Relaxed structures from a DFT study of these cases:
- RuO4 adsorbed on a full inhibitor layer of 1,3-dimethylimidazol-2-ylidene (bound by IMe → C5H7N2* + ½ H2; 3.4 per nm²) on bare Cu(111)
- the reaction RuO4 → RuO3* + O* at a full inhibitor layer of 1,3-dimethylimidazol-2-ylidene (bound by IMe → C5H7N2* + ½ H2; 3.4 per nm²) on bare Cu(111)
- RuO4 adsorbed on a full inhibitor layer of 1,3-dimethylimidazol-2-ylidene (bound by IMe → C5H7N2* + ½ H2; 3.4 per nm²), less one molecule per cell, on bare Cu(111)
- the reaction RuO4 → RuO3* + O* at a full inhibitor layer of 1,3-dimethylimidazol-2-ylidene (bound by IMe → C5H7N2* + ½ H2; 3.4 per nm²), less one molecule per cell, on bare Cu(111)

They can include metastable forms and reference structures, such as a clean host or a free molecule. Learned potentials proposed many of the starting structures, and made any amorphous part.

A slab (C25Cu108H35N10O4Ru), relaxed in r2SCAN+rVV10 with the first 54 atoms held:
183
Lattice="13.0813 0 0 -6.5407 11.3288 0 0 0 25" pbc="T T F"
Cu 2.907 0 6
Cu 7.267 0 6
Cu 11.628 0 6
Cu 0.727 1.259 6
Cu 5.087 1.259 6
Cu 9.448 1.259 6
Cu -1.454 2.518 6
Cu 2.907 2.518 6
Cu 7.267 2.518 6
Cu 0.727 3.776 6
Cu 5.087 3.776 6
Cu 9.448 3.776 6
Cu -1.454 5.035 6
Cu 2.907 5.035 6
Cu 7.267 5.035 6
Cu -3.634 6.294 6
Cu 0.727 6.294 6
Cu 5.087 6.294 6
Cu -1.454 7.553 6
Cu 2.907 7.553 6
Cu 7.267 7.553 6
Cu -3.634 8.811 6
Cu 0.727 8.811 6
Cu 5.087 8.811 6
Cu -5.814 10.07 6
Cu -1.453 10.07 6
Cu 2.907 10.07 6
Cu 1.454 0 8.056
Cu 5.814 0 8.056
Cu 10.174 0 8.056
Cu -0.727 1.259 8.056
Cu 3.634 1.259 8.056
Cu 7.994 1.259 8.056
Cu 1.454 2.518 8.056
Cu 5.814 2.518 8.056
Cu 10.174 2.518 8.056
Cu -0.727 3.776 8.056
Cu 3.634 3.776 8.056
Cu 7.994 3.776 8.056
Cu -2.907 5.035 8.056
Cu 1.454 5.035 8.056
Cu 5.814 5.035 8.056
Cu -0.727 6.294 8.056
Cu 3.634 6.294 8.056
Cu 7.994 6.294 8.056
Cu -2.907 7.553 8.056
Cu 1.454 7.553 8.056
Cu 5.814 7.553 8.056
Cu -5.087 8.811 8.056
Cu -0.727 8.811 8.056
Cu 3.634 8.811 8.056
Cu -2.907 10.07 8.056
Cu 1.454 10.07 8.056
Cu 5.814 10.07 8.056
Cu 6.501 3.721 10.02
Cu 8.747 5.037 10.042
Cu -0.01 0.026 10.081
Cu 6.551 1.245 10.105
Cu 10.881 1.226 10.069
Cu -0.001 2.509 10.147
Cu 4.31 2.486 10.102
Cu 8.697 2.498 10.11
Cu 10.876 3.743 10.088
Cu 0.022 5.007 10.072
Cu 4.353 5.035 10.094
Cu -2.171 6.286 10.105
Cu 2.178 6.274 10.071
Cu 6.517 6.313 10.056
Cu 4.345 7.54 10.1
Cu -4.348 7.558 10.126
Cu -2.155 8.762 10.107
Cu 6.526 8.796 10.084
Cu 4.328 10.03 10.133
Cu -4.359 10.057 10.053
Cu -2.173 11.29 10.074
Cu 2.145 1.293 10.182
Cu 2.175 3.759 10.216
Cu -0.015 7.57 10.198
Cu 2.14 8.848 10.2
Cu 0 10.057 10.175
Cu 2.176 11.315 10.198
Cu 7.205 4.991 11.865
Cu 2.896 0.018 12.048
Cu -1.432 4.937 12.038
Cu -5.803 10.073 12.013
Cu 5.076 1.212 12.072
Cu 11.59 2.467 12.092
Cu 5.057 3.727 12.061
Cu 9.425 3.812 12.144
Cu 0.763 6.247 12.066
Cu 2.886 7.556 12.069
Cu -3.589 8.883 12.138
Cu -1.485 9.987 12.148
Cu 5.1 11.273 12.073
Cu 7.227 0.036 12.214
Cu 9.478 1.303 12.164
Cu 7.22 2.533 12.176
Cu 2.94 5.067 12.183
Cu 5.078 6.23 12.172
Cu -3.583 6.266 12.157
Cu 7.342 7.62 12.155
Cu 5.12 8.752 12.17
Cu 0.693 1.189 12.312
Cu 0.697 3.752 12.263
Cu -1.432 7.344 12.344
Cu 0.72 8.771 12.444
Cu 2.987 10.063 12.397
Cu 2.973 2.482 12.454
O 7.818 4.099 13.481
O 8.329 6.737 13.649
O 5.878 7.31 13.633
C -2.722 9.394 13.954
C 6.815 0.332 14.139
C 9.952 1.688 14.067
C 3.433 5.356 14.089
C 0.378 1.299 14.233
C 0.471 3.8 14.242
H -2.29 4.334 14.164
C -2.25 6.982 14.201
H -1.895 10.068 14.202
H 10.89 2.2 14.309
Ru 6.875 5.719 14.262
H 4.257 6.016 14.348
H -5.554 9.968 14.316
C 3.378 10.519 14.288
H 5.84 0.784 14.357
C 3.459 2.877 14.353
C 0.493 9.16 14.38
H -3.611 9.874 14.352
H 3.114 0.388 14.476
H 9.146 2.314 14.462
H 2.527 5.823 14.473
H 0.529 6.551 14.477
H 2.975 7.908 14.505
H 7.551 1.018 14.562
H -0.365 4.409 14.574
H 1.366 4.255 14.656
N -2.577 8.182 14.734
H 5.818 9.906 14.704
N 9.974 0.442 14.821
N 3.621 4.131 14.843
N 0.329 2.493 14.882
N 0.347 10.413 14.902
C -2.632 4.669 15.145
C 6.782 10.262 15.061
N 0.244 0.372 15.231
H 9.395 4.401 15.228
N -2.501 6.104 15.225
H 4.606 7.956 15.18
C 3.572 8.27 15.343
N 3.466 9.706 15.384
C 3.421 0.67 15.481
N 3.573 2.094 15.467
C 0.549 6.914 15.506
N 0.448 8.353 15.484
H 4.358 0.174 15.735
O 6.48 5.273 15.843
H -2.047 4.182 15.929
H -0.297 6.496 16.048
H 1.474 6.6 15.991
C -3.025 8.073 16.027
H 7.02 9.785 16.013
H 2.651 0.38 16.197
C 10.067 0.406 16.193
C 0.19 2.317 16.24
C 3.821 4.132 16.204
C -2.988 6.758 16.335
H 3.19 7.859 16.278
C 0.219 10.379 16.272
C 0.132 0.981 16.461
C 3.558 10.43 16.55
C 3.791 2.841 16.602
H -3.337 8.931 16.597
C 0.281 9.079 16.643
H 4.017 5.04 16.745
H 10.107 1.308 16.778
H 0.168 3.15 16.921
H 0.119 11.281 16.851
H -3.308 6.22 17.211
H 0.007 0.415 17.369
H 3.615 9.954 17.514
H 3.917 2.387 17.57
H 0.216 8.606 17.608

A slab (C25Cu108H35N10O4Ru), relaxed in r2SCAN+rVV10 with the first 54 atoms held:
183
Lattice="13.0813 0 0 -6.5407 11.3288 0 0 0 25" pbc="T T F"
Cu 2.907 0 6
Cu 7.267 0 6
Cu 11.628 0 6
Cu 0.727 1.259 6
Cu 5.087 1.259 6
Cu 9.448 1.259 6
Cu -1.454 2.518 6
Cu 2.907 2.518 6
Cu 7.267 2.518 6
Cu 0.727 3.776 6
Cu 5.087 3.776 6
Cu 9.448 3.776 6
Cu -1.454 5.035 6
Cu 2.907 5.035 6
Cu 7.267 5.035 6
Cu -3.634 6.294 6
Cu 0.727 6.294 6
Cu 5.087 6.294 6
Cu -1.454 7.553 6
Cu 2.907 7.553 6
Cu 7.267 7.553 6
Cu -3.634 8.811 6
Cu 0.727 8.811 6
Cu 5.087 8.811 6
Cu -5.814 10.07 6
Cu -1.453 10.07 6
Cu 2.907 10.07 6
Cu 1.454 0 8.056
Cu 5.814 0 8.056
Cu 10.174 0 8.056
Cu -0.727 1.259 8.056
Cu 3.634 1.259 8.056
Cu 7.994 1.259 8.056
Cu 1.454 2.518 8.056
Cu 5.814 2.518 8.056
Cu 10.174 2.518 8.056
Cu -0.727 3.776 8.056
Cu 3.634 3.776 8.056
Cu 7.994 3.776 8.056
Cu -2.907 5.035 8.056
Cu 1.454 5.035 8.056
Cu 5.814 5.035 8.056
Cu -0.727 6.294 8.056
Cu 3.634 6.294 8.056
Cu 7.994 6.294 8.056
Cu -2.907 7.553 8.056
Cu 1.454 7.553 8.056
Cu 5.814 7.553 8.056
Cu -5.087 8.811 8.056
Cu -0.727 8.811 8.056
Cu 3.634 8.811 8.056
Cu -2.907 10.07 8.056
Cu 1.454 10.07 8.056
Cu 5.814 10.07 8.056
Cu 0.004 0.007 10.097
Cu 6.538 1.25 10.08
Cu 10.889 1.235 10.075
Cu 0.019 2.498 10.137
Cu 4.32 2.505 10.125
Cu 8.7 2.492 10.103
Cu 10.903 3.745 10.081
Cu 6.521 3.757 10.064
Cu 0.022 5.007 10.069
Cu 4.358 5.016 10.114
Cu 8.752 5.037 10.063
Cu -2.197 6.268 10.118
Cu 2.184 6.266 10.072
Cu 6.518 6.298 10.06
Cu 4.337 7.534 10.079
Cu 0.006 7.57 10.109
Cu -2.195 8.777 10.083
Cu 6.547 8.775 10.082
Cu -4.359 10.027 10.072
Cu 0 10.056 10.128
Cu 4.322 10.063 10.084
Cu -2.195 11.307 10.063
Cu 2.146 1.283 10.193
Cu 2.179 3.759 10.212
Cu 8.731 7.509 10.238
Cu 2.142 8.852 10.19
Cu 2.169 11.319 10.191
Cu 7.303 5.094 11.937
Cu 0.741 6.287 12.041
Cu 7.263 10.016 12.042
Cu 5.043 1.171 12.072
Cu 7.241 2.509 12.122
Cu 11.617 2.486 12.08
Cu 5.069 3.738 12.123
Cu 9.496 3.774 12.087
Cu -1.408 5 12.068
Cu 5.072 6.338 12.146
Cu -1.448 7.494 12.094
Cu 2.887 7.568 12.064
Cu 5.08 8.814 12.052
Cu -1.494 10.02 12.076
Cu -3.665 11.299 12.061
Cu 5.083 11.284 12.075
Cu 7.213 0.023 12.179
Cu 9.478 1.304 12.175
Cu 0.693 3.765 12.237
Cu 2.943 5.082 12.187
Cu -3.612 8.817 12.238
Cu 0.665 1.159 12.343
Cu 7.277 7.567 12.257
Cu 2.923 2.462 12.414
Cu 0.676 8.786 12.377
Cu 2.954 10.066 12.361
Cu -3.485 6.286 12.648
O 8.501 4.7 13.483
O 6.25 3.375 13.648
O 6.451 6.382 13.645
C 6.673 0.326 14.078
C 9.827 1.622 14.108
C 3.416 5.297 14.101
C 0.299 3.84 14.187
C -3.181 9.174 14.152
H 6.518 10.005 14.195
H 5.716 0.82 14.289
C 0.247 1.329 14.26
C 3.306 2.814 14.331
H 4.314 5.873 14.337
H 0.323 6.556 14.304
C 0.285 9.153 14.283
C 3.279 10.457 14.266
H 2.983 0.303 14.407
H 10.76 2.129 14.376
H -0.615 4.38 14.444
H 2.868 7.828 14.408
H -2.283 9.76 14.355
H 7.424 0.984 14.516
H 9.011 2.243 14.493
H 2.565 5.837 14.518
C -3.03 6.726 14.526
H -4.029 9.751 14.509
H 1.128 4.388 14.635
Ru 6.963 4.819 14.63
H 10.377 4.146 14.739
N 9.83 0.361 14.839
N 3.522 4.051 14.837
N 0.15 10.397 14.824
N 0.227 2.547 14.866
H 4.537 7.915 14.997
N -3.108 7.992 14.988
C 3.5 8.181 15.225
C 6.6 10.332 15.237
N 0.084 0.447 15.298
C 0.264 6.882 15.347
N 3.34 9.608 15.334
C 3.297 0.582 15.412
N 3.461 2.004 15.417
N 0.202 8.323 15.367
H 4.233 0.08 15.654
C 10.225 4.528 15.741
N -3 5.965 15.662
H -5.575 9.909 15.676
H -0.634 6.466 15.798
H 5.738 9.966 15.792
H 1.141 6.528 15.893
H 2.533 0.286 16.134
C 9.874 0.282 16.212
C 0.103 2.428 16.231
C 3.825 4.015 16.179
H 9.318 4.089 16.159
H 3.195 7.711 16.161
C 0.009 10.339 16.192
O 7.013 4.822 16.327
H -1.998 4.282 16.371
C -3.15 8.031 16.365
C 0.007 1.106 16.506
C 3.785 2.716 16.55
C 0.039 9.031 16.538
C 3.372 10.294 16.528
H 4.087 4.903 16.727
H 9.871 1.164 16.829
C -3.084 6.748 16.791
H -0.076 11.232 16.787
H 0.108 3.288 16.878
H -3.218 8.959 16.907
H -0.117 0.577 17.435
H 3.97 2.236 17.496
H -0.048 8.541 17.493
H 3.4 9.787 17.478
H -3.118 6.319 17.778

A slab (C25Cu108H35N10), relaxed in r2SCAN+rVV10 with the first 54 atoms held:
178
Lattice="13.0813 0 0 -6.5407 11.3288 0 0 0 25" pbc="T T F"
Cu 2.907 0 6
Cu 7.267 0 6
Cu 11.628 0 6
Cu 0.727 1.259 6
Cu 5.087 1.259 6
Cu 9.448 1.259 6
Cu -1.454 2.518 6
Cu 2.907 2.518 6
Cu 7.267 2.518 6
Cu 0.727 3.776 6
Cu 5.087 3.776 6
Cu 9.448 3.776 6
Cu -1.454 5.035 6
Cu 2.907 5.035 6
Cu 7.267 5.035 6
Cu -3.634 6.294 6
Cu 0.727 6.294 6
Cu 5.087 6.294 6
Cu -1.454 7.553 6
Cu 2.907 7.553 6
Cu 7.267 7.553 6
Cu -3.634 8.811 6
Cu 0.727 8.811 6
Cu 5.087 8.811 6
Cu -5.814 10.07 6
Cu -1.453 10.07 6
Cu 2.907 10.07 6
Cu 1.454 0 8.056
Cu 5.814 0 8.056
Cu 10.174 0 8.056
Cu -0.727 1.259 8.056
Cu 3.634 1.259 8.056
Cu 7.994 1.259 8.056
Cu 1.454 2.518 8.056
Cu 5.814 2.518 8.056
Cu 10.174 2.518 8.056
Cu -0.727 3.776 8.056
Cu 3.634 3.776 8.056
Cu 7.994 3.776 8.056
Cu -2.907 5.035 8.056
Cu 1.454 5.035 8.056
Cu 5.814 5.035 8.056
Cu -0.727 6.294 8.056
Cu 3.634 6.294 8.056
Cu 7.994 6.294 8.056
Cu -2.907 7.553 8.056
Cu 1.454 7.553 8.056
Cu 5.814 7.553 8.056
Cu -5.087 8.811 8.056
Cu -0.727 8.811 8.056
Cu 3.634 8.811 8.056
Cu -2.907 10.07 8.056
Cu 1.454 10.07 8.056
Cu 5.814 10.07 8.056
Cu 0.005 0.006 10.097
Cu 6.545 1.239 10.074
Cu 10.895 1.232 10.08
Cu 0.012 2.498 10.145
Cu 4.324 2.502 10.112
Cu 8.725 2.478 10.078
Cu 6.532 3.762 10.066
Cu 10.901 3.751 10.072
Cu 0.008 5.001 10.078
Cu 4.343 5.014 10.078
Cu 8.722 5.053 10.107
Cu -2.206 6.274 10.105
Cu 2.179 6.262 10.082
Cu 6.528 6.276 10.086
Cu 4.338 7.531 10.077
Cu 0.002 7.569 10.097
Cu -2.191 8.799 10.079
Cu 6.533 8.79 10.06
Cu -4.361 10.044 10.071
Cu 4.322 10.048 10.102
Cu 0.012 10.061 10.133
Cu -2.187 11.321 10.071
Cu 2.145 1.286 10.191
Cu 2.172 3.759 10.224
Cu -4.344 7.537 10.162
Cu 2.141 8.839 10.192
Cu 2.176 11.315 10.215
Cu 0.723 6.279 12.038
Cu 7.257 9.998 12.039
Cu 5.089 1.23 12.089
Cu 7.27 2.548 12.062
Cu 11.603 2.505 12.083
Cu 5.126 3.751 12.08
Cu 9.438 3.781 12.053
Cu -1.474 5.014 12.078
Cu 7.25 5.016 12.107
Cu 5.1 6.28 12.12
Cu -1.477 7.505 12.064
Cu 2.891 7.543 12.07
Cu 7.24 7.51 12.123
Cu 5.101 8.756 12.09
Cu -1.489 10.048 12.068
Cu -3.643 11.304 12.06
Cu 5.083 11.274 12.068
Cu 7.222 0.048 12.216
Cu 9.49 1.3 12.207
Cu 2.959 5.065 12.201
Cu -3.629 8.824 12.21
Cu 0.674 1.157 12.344
Cu 0.679 3.771 12.255
Cu 2.958 2.468 12.378
Cu 9.425 6.248 12.375
Cu 0.652 8.781 12.359
Cu 2.954 10.025 12.364
C 6.673 0.293 14.126
C 3.598 5.234 14.088
C 9.848 1.478 14.155
C 0.311 3.809 14.213
C -3.356 9.002 14.167
C 0.163 9.11 14.248
H 6.653 9.976 14.176
H 2.892 0.258 14.347
H 5.733 0.822 14.328
C 0.258 1.297 14.264
C 3.422 2.754 14.278
H 4.502 5.814 14.308
C -3.669 6.538 14.309
H 0.43 6.502 14.277
C 3.201 10.317 14.292
H 9.734 3.934 14.424
H 2.671 7.736 14.363
H 8.993 2.043 14.528
H 10.75 2.014 14.47
H -0.605 4.35 14.475
H -2.384 9.406 14.456
H -4.116 9.683 14.54
H 7.451 0.886 14.611
H 2.76 5.756 14.557
H 1.147 4.341 14.676
N 3.729 3.972 14.796
N 0.056 10.34 14.83
N 9.837 0.212 14.87
N 0.212 2.511 14.879
N -3.537 7.756 14.89
H 8.063 4.015 15.003
C 9.099 4.27 15.245
H -1.086 6.442 15.188
C -0.057 6.806 15.208
H 4.241 7.687 15.182
C 6.54 10.297 15.216
N 0.046 0.41 15.291
C 3.267 0.508 15.341
C 3.21 8.034 15.267
N -0.024 8.246 15.294
N 3.539 1.919 15.353
N 9.27 5.692 15.37
N 3.165 9.466 15.362
H -2.371 11.262 15.538
H 5.579 9.94 15.584
H 7.339 9.859 15.819
H 2.512 0.269 16.092
C 4.039 3.895 16.135
H 0.472 6.373 16.059
H 2.737 7.594 16.146
C 9.84 0.131 16.244
C 0.002 2.386 16.232
H 9.406 3.784 16.171
C -0.168 10.237 16.184
C -3.6 7.675 16.262
C -0.103 1.062 16.495
C 3.921 2.594 16.489
C -0.227 8.917 16.48
C 9.303 6.367 16.57
C 3.225 10.145 16.559
H 4.307 4.769 16.704
H -0.243 11.11 16.81
H 9.894 1.01 16.862
H -0.061 3.248 16.875
H -3.494 8.546 16.886
H -0.283 0.527 17.412
H 4.061 2.094 17.433
H -0.393 8.398 17.409
H 9.202 5.861 17.516
H 3.194 9.636 17.508

A slab (C25Cu108H35N10O4Ru), relaxed in r2SCAN+rVV10 with the first 54 atoms held:
183
Lattice="13.0813 0 0 -6.5407 11.3288 0 0 0 25" pbc="T T F"
Cu 2.907 0 6
Cu 7.267 0 6
Cu 11.628 0 6
Cu 0.727 1.259 6
Cu 5.087 1.259 6
Cu 9.448 1.259 6
Cu -1.454 2.518 6
Cu 2.907 2.518 6
Cu 7.267 2.518 6
Cu 0.727 3.776 6
Cu 5.087 3.776 6
Cu 9.448 3.776 6
Cu -1.454 5.035 6
Cu 2.907 5.035 6
Cu 7.267 5.035 6
Cu -3.634 6.294 6
Cu 0.727 6.294 6
Cu 5.087 6.294 6
Cu -1.454 7.553 6
Cu 2.907 7.553 6
Cu 7.267 7.553 6
Cu -3.634 8.811 6
Cu 0.727 8.811 6
Cu 5.087 8.811 6
Cu -5.814 10.07 6
Cu -1.453 10.07 6
Cu 2.907 10.07 6
Cu 1.454 0 8.056
Cu 5.814 0 8.056
Cu 10.174 0 8.056
Cu -0.727 1.259 8.056
Cu 3.634 1.259 8.056
Cu 7.994 1.259 8.056
Cu 1.454 2.518 8.056
Cu 5.814 2.518 8.056
Cu 10.174 2.518 8.056
Cu -0.727 3.776 8.056
Cu 3.634 3.776 8.056
Cu 7.994 3.776 8.056
Cu -2.907 5.035 8.056
Cu 1.454 5.035 8.056
Cu 5.814 5.035 8.056
Cu -0.727 6.294 8.056
Cu 3.634 6.294 8.056
Cu 7.994 6.294 8.056
Cu -2.907 7.553 8.056
Cu 1.454 7.553 8.056
Cu 5.814 7.553 8.056
Cu -5.087 8.811 8.056
Cu -0.727 8.811 8.056
Cu 3.634 8.811 8.056
Cu -2.907 10.07 8.056
Cu 1.454 10.07 8.056
Cu 5.814 10.07 8.056
Cu 6.529 1.245 10.073
Cu 10.891 1.244 10.061
Cu 0.006 2.489 10.134
Cu 4.318 2.489 10.107
Cu 8.71 2.489 10.084
Cu 6.528 3.779 10.084
Cu 10.877 3.755 10.095
Cu 0.017 5.005 10.06
Cu 4.338 5.019 10.078
Cu -2.195 6.257 10.125
Cu 2.196 6.273 10.101
Cu 6.532 6.27 10.095
Cu -4.303 7.533 10.084
Cu 4.326 7.544 10.056
Cu 0.014 7.562 10.098
Cu -2.161 8.79 10.057
Cu 6.522 8.8 10.057
Cu -4.382 10.025 10.101
Cu 0.008 10.052 10.124
Cu 4.316 10.074 10.085
Cu -2.205 11.297 10.067
Cu 2.138 1.279 10.204
Cu 2.166 3.748 10.202
Cu 8.702 5.062 10.178
Cu -6.527 11.32 10.154
Cu 2.162 11.309 10.189
Cu 2.152 8.837 10.252
Cu 0.73 6.282 12.04
Cu 7.422 7.482 11.982
Cu 5.023 8.876 12.021
Cu 5.042 1.2 12.075
Cu 7.176 2.478 12.063
Cu 11.602 2.476 12.083
Cu 5.037 3.742 12.058
Cu 9.477 3.77 12.134
Cu -1.423 4.982 12.083
Cu 5.045 6.268 12.069
Cu -1.429 7.492 12.074
Cu -1.477 10.036 12.079
Cu -3.667 11.288 12.072
Cu 5.05 11.303 12.079
Cu 7.198 0.026 12.185
Cu 9.491 1.249 12.155
Cu 0.678 3.753 12.212
Cu 2.903 5.022 12.21
Cu 2.873 7.531 12.168
Cu -3.52 8.784 12.151
Cu 7.247 9.997 12.158
Cu 0.642 1.159 12.416
Cu 2.916 2.434 12.409
Cu 7.152 5.133 12.353
Cu 0.665 8.783 12.398
Cu -3.522 6.216 12.477
Cu 2.88 10.062 12.47
O 7.941 3.692 13.251
O 4.656 7.668 13.483
O 7.231 8.517 13.58
C 6.675 0.352 14.088
C 9.888 1.509 14.083
C 0.111 3.948 14.117
C -3.118 9.01 14.082
C 3.26 5.185 14.153
Ru 6.296 7.034 14.245
H 5.735 0.883 14.294
C 0.154 1.448 14.325
H 9.021 2.118 14.346
C 3.197 2.709 14.345
H -0.848 4.442 14.326
H -0.022 6.593 14.254
C 0.164 9.173 14.278
H -3.982 9.613 14.348
H 2.74 0.191 14.41
H 10.773 2.072 14.39
H 4.159 5.743 14.4
C -3.383 6.539 14.436
H -2.223 9.536 14.408
C 3.158 10.368 14.422
H 7.456 0.969 14.533
H 5.892 10.189 14.501
H 0.887 4.571 14.559
H 2.423 5.751 14.571
H 2.567 7.794 14.741
N 0.076 10.419 14.826
N 9.849 0.303 14.894
N 0.096 2.697 14.862
N 3.343 3.939 14.885
H 8.776 4.044 14.856
N -3.22 7.809 14.89
C -0.07 6.901 15.302
N -0.048 8.341 15.343
C 3.175 0.449 15.377
N -0.028 0.63 15.408
N 3.296 1.878 15.423
H -5.685 10.044 15.399
C 6.415 10.516 15.396
H -2.395 11.296 15.476
N 9.591 5.804 15.585
N 3.106 9.611 15.563
H 10.371 3.862 15.652
C 9.406 4.374 15.683
O 6.478 6.176 15.684
H -0.995 6.528 15.743
C 2.995 8.175 15.662
H 0.783 6.486 15.843
H 3.976 7.719 15.804
H 2.516 0.105 16.176
C -0.071 2.659 16.226
C 3.551 3.886 16.245
C -0.144 10.358 16.183
C 9.862 0.343 16.269
C -3.272 7.872 16.262
H 5.855 10.203 16.277
H 2.348 7.939 16.508
C -0.226 9.047 16.512
C -0.146 1.353 16.572
C 3.519 2.577 16.588
H 8.907 4.157 16.628
C -3.436 6.603 16.702
C 3.2 10.393 16.693
H 9.955 1.27 16.806
H -0.122 3.558 16.816
H 3.73 4.775 16.823
H -3.193 8.807 16.789
H -0.211 11.249 16.783
H -0.295 0.874 17.525
H 3.626 2.084 17.539
H -0.401 8.555 17.454
H -3.556 6.2 17.693
H 3.16 9.968 17.682

A slab (C25Cu108H35N10O4Ru, net moment 0.9 μB), relaxed in r2SCAN+rVV10 with the first 54 atoms held:
183
Lattice="13.0813 0 0 -6.5407 11.3288 0 0 0 25" pbc="T T F"
Cu 2.907 0 6
Cu 7.267 0 6
Cu 11.628 0 6
Cu 0.727 1.259 6
Cu 5.087 1.259 6
Cu 9.448 1.259 6
Cu -1.454 2.518 6
Cu 2.907 2.518 6
Cu 7.267 2.518 6
Cu 0.727 3.776 6
Cu 5.087 3.776 6
Cu 9.448 3.776 6
Cu -1.454 5.035 6
Cu 2.907 5.035 6
Cu 7.267 5.035 6
Cu -3.634 6.294 6
Cu 0.727 6.294 6
Cu 5.087 6.294 6
Cu -1.454 7.553 6
Cu 2.907 7.553 6
Cu 7.267 7.553 6
Cu -3.634 8.811 6
Cu 0.727 8.811 6
Cu 5.087 8.811 6
Cu -5.814 10.07 6
Cu -1.453 10.07 6
Cu 2.907 10.07 6
Cu 1.454 0 8.056
Cu 5.814 0 8.056
Cu 10.174 0 8.056
Cu -0.727 1.259 8.056
Cu 3.634 1.259 8.056
Cu 7.994 1.259 8.056
Cu 1.454 2.518 8.056
Cu 5.814 2.518 8.056
Cu 10.174 2.518 8.056
Cu -0.727 3.776 8.056
Cu 3.634 3.776 8.056
Cu 7.994 3.776 8.056
Cu -2.907 5.035 8.056
Cu 1.454 5.035 8.056
Cu 5.814 5.035 8.056
Cu -0.727 6.294 8.056
Cu 3.634 6.294 8.056
Cu 7.994 6.294 8.056
Cu -2.907 7.553 8.056
Cu 1.454 7.553 8.056
Cu 5.814 7.553 8.056
Cu -5.087 8.811 8.056
Cu -0.727 8.811 8.056
Cu 3.634 8.811 8.056
Cu -2.907 10.07 8.056
Cu 1.454 10.07 8.056
Cu 5.814 10.07 8.056
Cu -0.007 0.01 10.086
Cu 6.537 1.244 10.073
Cu 10.887 1.242 10.06
Cu 0.009 2.497 10.13
Cu 4.323 2.492 10.109
Cu 8.713 2.483 10.086
Cu 6.53 3.784 10.087
Cu 10.88 3.758 10.085
Cu 0.02 5.008 10.065
Cu 4.335 5.012 10.069
Cu -2.2 6.265 10.108
Cu 2.198 6.278 10.098
Cu 6.556 6.291 10.115
Cu 4.333 7.55 10.064
Cu 0.011 7.559 10.096
Cu -2.173 8.786 10.064
Cu 6.53 8.783 10.077
Cu -4.356 10.032 10.064
Cu 0.01 10.047 10.123
Cu 4.321 10.054 10.113
Cu -2.189 11.3 10.063
Cu 2.142 1.273 10.182
Cu 2.16 3.745 10.199
Cu 8.707 5.055 10.157
Cu -4.337 7.53 10.168
Cu 2.166 11.299 10.187
Cu 2.15 8.826 10.257
Cu 5.052 6.243 12.022
Cu 0.73 6.288 12.043
Cu -5.796 10.064 12.016
Cu 5.059 1.204 12.071
Cu 7.185 2.473 12.069
Cu 11.6 2.485 12.07
Cu 5.041 3.743 12.074
Cu 9.479 3.775 12.116
Cu -1.426 4.996 12.072
Cu -1.432 7.509 12.066
Cu 5.103 8.853 12.095
Cu -1.47 10.036 12.079
Cu -3.64 11.3 12.057
Cu 5.078 11.299 12.069
Cu 7.21 0.015 12.187
Cu 9.503 1.234 12.157
Cu 0.657 3.76 12.241
Cu 2.878 5.011 12.191
Cu 2.897 7.526 12.18
Cu 7.367 7.584 12.168
Cu -3.555 8.828 12.177
Cu 0.668 1.181 12.326
Cu 7.177 5.115 12.296
Cu 2.926 2.438 12.388
Cu -3.523 6.247 12.399
Cu 0.67 8.773 12.4
Cu 2.905 10.037 12.45
O 7.962 3.688 13.237
O 4.62 7.56 13.467
C 6.696 0.317 14.095
C 9.897 1.44 14.088
C 0.001 3.841 14.143
O 7.337 7.835 14.096
C -3.132 8.999 14.109
C 0.183 1.347 14.228
C 3.017 5.173 14.152
H 7.183 10.075 14.229
H 3.061 0.155 14.317
H 5.758 0.851 14.299
C 3.155 2.702 14.329
H -0.094 6.543 14.273
Ru 6.075 6.593 14.325
C 0.156 9.137 14.282
H 9.029 2.047 14.355
H 10.783 1.995 14.402
H -0.976 4.29 14.359
C -3.272 6.512 14.353
H -2.24 9.548 14.409
C 3.162 10.298 14.411
H 7.478 0.931 14.545
H 2.114 5.659 14.525
H 3.838 5.813 14.456
H -3.995 9.559 14.457
H 9.943 3.907 14.56
H 0.742 4.472 14.628
H 2.541 7.727 14.733
N 0.032 2.556 14.831
N 0.092 10.384 14.832
N 9.866 0.229 14.889
N 3.176 3.935 14.881
N -3.153 7.762 14.865
H 5.628 9.933 15.036
C 6.633 10.344 15.13
C 3.277 0.438 15.349
N 0.068 0.455 15.256
C -0.1 6.866 15.318
N -0.063 8.307 15.347
N 3.29 1.871 15.403
C 9.549 4.291 15.492
N 9.668 5.728 15.463
N 3.122 9.535 15.548
H 4.241 0.023 15.64
H 8.503 3.993 15.562
O 6.01 5.457 15.59
C 2.979 8.102 15.652
H -1.009 6.509 15.8
H 0.768 6.451 15.834
H 3.95 7.626 15.797
H 2.502 0.041 16.005
H 7.133 9.899 15.991
C -0.132 2.424 16.19
C 3.339 3.885 16.246
C -3.284 7.768 16.232
C -0.115 10.323 16.191
C 9.909 0.259 16.263
H 10.132 3.903 16.331
C -0.11 1.096 16.46
H 2.327 7.884 16.499
C -0.22 9.014 16.518
C 3.409 2.577 16.58
C -3.446 6.48 16.614
C 3.25 10.308 16.681
H 10.019 1.181 16.805
H -0.231 3.28 16.834
H 3.439 4.78 16.836
H -3.248 8.681 16.799
H -0.159 11.214 16.794
H -0.216 0.553 17.383
H 3.534 2.086 17.53
H -0.394 8.523 17.461
H 9.485 6.032 17.582
H 3.227 9.876 17.667
